Relaxed surfaces of Ag7Al (P4/mmm)

Miller indices refer to the conventional cell with roughly a = 5.8 Å, c = 4.1 Å. A slab's termination, or an adsorbate's site, needn't be the most stable one. Unless it was free, the lattice is the bulk crystal's, which may come from another functional.

A (201) slab (28 Ag and 4 Al atoms), relaxed in r2SCAN:
32
Lattice="5.7796 0 0 0 9.9829 0 0 0 21.5079" pbc="T T F"
Ag 0 1.657 7.183
Ag 1.478 4.11 7.229
Ag 4.301 4.11 7.229
Ag 0 6.67 7.221
Ag 1.468 9.178 7.204
Ag 4.312 9.178 7.204
Al 2.89 1.629 7.298
Ag 2.89 6.612 7.289
Ag 1.46 2.49 9.572
Ag 4.319 2.49 9.572
Ag 0 4.971 9.564
Al 2.89 4.964 9.577
Ag 1.463 7.46 9.608
Ag 4.317 7.46 9.608
Ag 0 9.974 9.571
Ag 2.89 9.951 9.594
Ag 1.46 0.773 11.936
Ag 4.319 0.773 11.936
Ag 0 3.271 11.937
Ag 2.89 3.294 11.913
Ag 1.463 5.786 11.9
Ag 4.317 5.786 11.9
Ag 0 8.275 11.944
Al 2.89 8.282 11.931
Al 2.89 1.634 14.21
Ag 2.89 6.634 14.219
Ag 0 1.606 14.325
Ag 1.468 4.067 14.303
Ag 4.312 4.067 14.303
Ag 0 6.575 14.287
Ag 1.478 9.136 14.279
Ag 4.301 9.136 14.279

A (201) slab with H2O added as an adsorbate (56 Ag, 8 Al, 2 H and 1 O atoms), relaxed in r2SCAN with the first 32 atoms held:
67
Lattice="5.7796 9.9829 0 -5.7796 9.9829 0 0 0 21.5079" pbc="T T F"
Ag 0 1.657 5.933
Ag 0 11.64 5.933
Ag -1.478 4.11 5.979
Ag 1.478 4.11 5.979
Ag -2.89 6.612 6.039
Ag 2.89 6.612 6.039
Ag 0 6.67 5.971
Ag -4.312 9.178 5.954
Ag -1.468 9.178 5.954
Ag 1.468 9.178 5.954
Ag 4.312 9.178 5.954
Al -2.89 11.612 6.048
Al 2.89 11.612 6.048
Ag -1.478 14.093 5.979
Ag 1.478 14.093 5.979
Ag 0 16.653 5.971
Ag 0 4.971 8.314
Ag -2.89 9.951 8.344
Ag 0 9.974 8.321
Ag 2.89 9.951 8.344
Ag -4.319 12.473 8.322
Ag -1.46 12.473 8.322
Ag 1.46 12.473 8.322
Ag 4.319 12.473 8.322
Al -2.89 14.947 8.327
Al 2.89 14.947 8.327
Ag 0 14.954 8.314
Ag 0 19.957 8.321
Ag -4.317 7.46 8.358
Ag -1.463 7.46 8.358
Ag 1.463 7.46 8.358
Ag 4.317 7.46 8.358
Ag 1.462 5.773 10.649
Ag -1.465 15.758 10.645
Ag -0.003 3.268 10.69
Ag -1.462 5.773 10.655
Al -2.889 8.27 10.697
Ag 0 8.266 10.699
Al 2.886 8.273 10.731
Ag 1.46 10.745 10.686
Ag 4.321 10.749 10.691
Ag -4.316 10.753 10.707
Ag -1.468 10.758 10.707
Ag 0.003 13.25 10.689
Ag -2.889 13.26 10.683
Ag 2.889 13.266 10.677
Ag 1.461 15.757 10.655
Ag -0.003 18.248 10.701
Ag -2.889 6.626 12.972
Ag 0.001 6.563 13.039
Ag 2.889 6.619 12.981
Ag -4.302 9.128 13.027
Ag -1.477 9.136 13.028
Ag 1.47 9.13 13.048
Ag 4.301 9.131 13.042
Al 2.886 11.598 12.981
Ag -1.466 14.04 13.043
Ag -0.002 16.546 13.04
Ag -0.002 1.595 13.085
Ag -1.465 4.053 13.063
Ag 1.469 4.052 13.055
Ag 0.005 11.577 13.075
Ag 1.462 14.036 13.066
Al -2.913 11.595 13.218
O -2.791 11.626 15.286
H -1.997 11.141 15.563
H -2.679 12.541 15.586

A (201) slab with H2O added as an adsorbate (56 Ag, 8 Al, 2 H and 1 O atoms), relaxed in r2SCAN with the first 32 atoms held:
67
Lattice="5.7796 9.9829 0 -5.7796 9.9829 0 0 0 21.5079" pbc="T T F"
Ag 0 1.657 5.933
Ag 0 11.64 5.933
Ag -1.478 4.11 5.979
Ag 1.478 4.11 5.979
Ag -2.89 6.612 6.039
Ag 2.89 6.612 6.039
Ag 0 6.67 5.971
Ag -4.312 9.178 5.954
Ag -1.468 9.178 5.954
Ag 1.468 9.178 5.954
Ag 4.312 9.178 5.954
Al -2.89 11.612 6.048
Al 2.89 11.612 6.048
Ag -1.478 14.093 5.979
Ag 1.478 14.093 5.979
Ag 0 16.653 5.971
Ag 0 4.971 8.314
Ag -2.89 9.951 8.344
Ag 0 9.974 8.321
Ag 2.89 9.951 8.344
Ag -4.319 12.473 8.322
Ag -1.46 12.473 8.322
Ag 1.46 12.473 8.322
Ag 4.319 12.473 8.322
Al -2.89 14.947 8.327
Al 2.89 14.947 8.327
Ag 0 14.954 8.314
Ag 0 19.957 8.321
Ag -4.317 7.46 8.358
Ag -1.463 7.46 8.358
Ag 1.463 7.46 8.358
Ag 4.317 7.46 8.358
Ag -1.466 5.771 10.644
Ag 1.465 15.754 10.648
Ag -0.003 3.265 10.692
Ag 1.465 5.78 10.664
Al -2.889 8.272 10.717
Ag -0.003 8.269 10.697
Ag -4.321 10.753 10.695
Ag -1.459 10.752 10.698
Ag 1.46 10.753 10.687
Ag 4.32 10.753 10.687
Ag 0.004 13.246 10.691
Ag -2.89 13.268 10.663
Ag 2.891 13.268 10.678
Ag -1.465 15.763 10.668
Ag 0.002 18.251 10.703
Al 2.89 8.26 10.754
Ag 1.458 4.036 13.041
Ag -2.889 6.624 12.977
Ag -0.021 6.564 13.022
Ag 2.893 6.641 13.009
Ag -4.3 9.135 13.042
Ag -1.475 9.133 13.047
Ag 1.467 9.147 13.031
Ag 4.31 9.152 13.034
Al -2.889 11.604 12.991
Al 2.889 11.607 12.989
Ag -1.458 14.016 13.04
Ag 0.019 16.543 13.028
Ag -0.001 1.595 13.103
Ag -1.464 4.055 13.069
Ag 0.003 11.576 13.104
Ag 1.467 14.034 13.067
O 2.77 6.306 15.526
H 2.913 5.355 15.617
H 1.831 6.43 15.711

A (201) slab with NH3 added as an adsorbate (56 Ag, 8 Al, 3 H and 1 N atoms), relaxed in r2SCAN with the first 32 atoms held:
68
Lattice="5.7796 9.9829 0 -5.7796 9.9829 0 0 0 21.5079" pbc="T T F"
Ag 0 1.657 5.933
Ag 0 11.64 5.933
Ag -1.478 4.11 5.979
Ag 1.478 4.11 5.979
Ag -2.89 6.612 6.039
Ag 2.89 6.612 6.039
Ag 0 6.67 5.971
Ag -4.312 9.178 5.954
Ag -1.468 9.178 5.954
Ag 1.468 9.178 5.954
Ag 4.312 9.178 5.954
Al -2.89 11.612 6.048
Al 2.89 11.612 6.048
Ag -1.478 14.093 5.979
Ag 1.478 14.093 5.979
Ag 0 16.653 5.971
Ag 0 4.971 8.314
Ag -2.89 9.951 8.344
Ag 0 9.974 8.321
Ag 2.89 9.951 8.344
Ag -4.319 12.473 8.322
Ag -1.46 12.473 8.322
Ag 1.46 12.473 8.322
Ag 4.319 12.473 8.322
Al -2.89 14.947 8.327
Al 2.89 14.947 8.327
Ag 0 14.954 8.314
Ag 0 19.957 8.321
Ag -4.317 7.46 8.358
Ag -1.463 7.46 8.358
Ag 1.463 7.46 8.358
Ag 4.317 7.46 8.358
Ag 1.463 5.775 10.647
Ag -1.463 15.758 10.648
Ag -0.004 3.269 10.687
Ag -1.461 5.775 10.656
Al -2.89 8.27 10.692
Ag 0.003 8.267 10.697
Al 2.89 8.277 10.731
Ag 1.459 10.749 10.688
Ag 4.321 10.749 10.689
Ag -4.311 10.758 10.709
Ag -1.469 10.758 10.709
Ag -2.889 13.263 10.683
Ag 0.005 13.252 10.687
Ag 2.89 13.267 10.677
Ag 1.462 15.758 10.656
Ag -0.004 18.25 10.696
Ag 1.466 4.056 13.044
Ag -2.889 6.627 12.975
Ag 0.002 6.566 13.04
Ag 2.89 6.622 12.979
Ag -4.303 9.128 13.017
Ag -1.477 9.131 13.02
Ag 1.474 9.133 13.046
Ag 4.307 9.133 13.047
Al 2.89 11.598 12.98
Ag -1.466 14.037 13.047
Ag -0.002 16.549 13.04
Ag 0.004 1.596 13.08
Ag -1.463 4.053 13.064
Ag 0 11.579 13.077
Ag 1.464 14.037 13.064
Al -2.89 11.604 13.291
N -2.886 11.57 15.382
H -3.602 10.938 15.733
H -1.986 11.254 15.735
H -3.068 12.496 15.761

A (201) slab with NH3 added as an adsorbate (56 Ag, 8 Al, 3 H and 1 N atoms), relaxed in r2SCAN with the first 32 atoms held:
68
Lattice="5.7796 9.9829 0 -5.7796 9.9829 0 0 0 21.5079" pbc="T T F"
Ag 0 1.657 5.933
Ag 0 11.64 5.933
Ag -1.478 4.11 5.979
Ag 1.478 4.11 5.979
Ag -2.89 6.612 6.039
Ag 2.89 6.612 6.039
Ag 0 6.67 5.971
Ag -4.312 9.178 5.954
Ag -1.468 9.178 5.954
Ag 1.468 9.178 5.954
Ag 4.312 9.178 5.954
Al -2.89 11.612 6.048
Al 2.89 11.612 6.048
Ag -1.478 14.093 5.979
Ag 1.478 14.093 5.979
Ag 0 16.653 5.971
Ag 0 4.971 8.314
Ag -2.89 9.951 8.344
Ag 0 9.974 8.321
Ag 2.89 9.951 8.344
Ag -4.319 12.473 8.322
Ag -1.46 12.473 8.322
Ag 1.46 12.473 8.322
Ag 4.319 12.473 8.322
Al -2.89 14.947 8.327
Al 2.89 14.947 8.327
Ag 0 14.954 8.314
Ag 0 19.957 8.321
Ag -4.317 7.46 8.358
Ag -1.463 7.46 8.358
Ag 1.463 7.46 8.358
Ag 4.317 7.46 8.358
Ag 1.467 5.77 10.642
Ag -1.466 15.753 10.643
Ag 0.005 3.265 10.689
Ag -1.469 5.786 10.677
Ag 0.003 8.27 10.696
Al 2.89 8.271 10.717
Ag -4.319 10.756 10.681
Ag -1.46 10.756 10.681
Ag 1.459 10.753 10.695
Ag 4.321 10.753 10.695
Ag -0.005 13.248 10.688
Ag -2.89 13.269 10.678
Ag 2.89 13.27 10.662
Ag 1.47 15.769 10.678
Ag -0.003 18.252 10.696
Al -2.89 8.246 10.768
Ag -1.452 4.026 13.032
Ag -2.889 6.637 13.047
Ag 0.034 6.564 13.015
Ag 2.891 6.622 12.979
Ag 1.477 9.132 13.046
Ag 4.303 9.132 13.046
Ag -4.314 9.158 13.02
Ag -1.464 9.157 13.022
Al -2.89 11.603 12.99
Al 2.89 11.596 12.987
Ag 1.453 14.008 13.03
Ag -0.032 16.547 13.018
Ag 0.002 1.593 13.107
Ag 1.467 4.052 13.068
Ag -0.001 11.576 13.107
Ag -1.466 14.034 13.068
N -2.878 6.477 15.421
H -3.036 5.527 15.738
H -1.987 6.787 15.791
H -3.604 7.065 15.814
